Relaxed structures: Pt6Cu2Zn

In Pt6Cu2Zn, a fraction x of the Cu atoms was replaced by Ag. Every composition used one cell of 9 atoms with 2 of these sites, and the atoms and the lattice relaxed.

Pt6Cu2Zn (Fmmm), relaxed in HISS:
{"group": "Fmmm", "cell": {"a": 3.862, "b": 11.384, "c": 11.588}, "sites": [["Cu", "8i", 0, 0, 0.3309], ["Pt", "8h", 0, 0.1599, 0.5], ["Pt", "16m", 0, 0.1609, 0.1666], ["Zn", "4a", 0, 0, 0]]}

Pt6CuAgZn (Fmm2), relaxed in PBEsol:
{"group": "Fmm2", "cell": {"a": 3.868, "b": 11.621, "c": 11.676}, "sites": [["Ag", "4a", 0, 0, 0.6684], ["Cu", "4a", 0, 0, 0.3339], ["Pt", "8c", 0, 0.162, 0.4978], ["Pt", "8c", 0, 0.1629, 0.8358], ["Pt", "8c", 0, 0.1669, 0.1668], ["Zn", "4a", 0, 0, 0.9969]]}

Pt6CuAgZn (Fmm2), relaxed in HSE06:
{"group": "Fmm2", "cell": {"a": 3.875, "b": 11.823, "c": 11.687}, "sites": [["Ag", "4a", 0, 0, 0.6686], ["Cu", "4a", 0, 0, 0.3339], ["Pt", "8c", 0, 0.1624, 0.498], ["Pt", "8c", 0, 0.1634, 0.8359], ["Pt", "8c", 0, 0.1677, 0.1668], ["Zn", "4a", 0, 0, 0.9963]]}

Pt6CuAgZn (Fmm2), relaxed in HISS:
{"group": "Fmm2", "cell": {"a": 3.862, "b": 11.824, "c": 11.644}, "sites": [["Ag", "4a", 0, 0, 0.3313], ["Cu", "4a", 0, 0, 0.6659], ["Pt", "8c", 0, 0.1623, 0.502], ["Pt", "8c", 0, 0.1637, 0.1641], ["Pt", "8c", 0, 0.1677, 0.8333], ["Zn", "4a", 0, 0, 0.004]]}

Pt6Ag2Zn (Fmmm), relaxed in PBEsol:
{"group": "Fmmm", "cell": {"a": 3.885, "b": 11.709, "c": 11.966}, "sites": [["Ag", "8h", 0, 0.1652, 0.5], ["Pt", "8i", 0, 0, 0.335], ["Pt", "16m", 0, 0.1648, 0.1684], ["Zn", "4a", 0, 0, 0]]}

Pt6Ag2Zn (Fmmm), relaxed in HSE06:
{"group": "Fmmm", "cell": {"a": 3.9, "b": 11.717, "c": 12.154}, "sites": [["Ag", "8h", 0, 0.1651, 0.5], ["Pt", "8i", 0, 0, 0.3345], ["Pt", "16m", 0, 0.1648, 0.1687], ["Zn", "4a", 0, 0, 0]]}

Pt6Ag2Zn (Fmmm), relaxed in HISS:
{"group": "Fmmm", "cell": {"a": 3.885, "b": 11.686, "c": 12.151}, "sites": [["Ag", "8h", 0, 0.1651, 0.5], ["Pt", "8i", 0, 0, 0.3347], ["Pt", "16m", 0, 0.1647, 0.1687], ["Zn", "4a", 0, 0, 0]]}
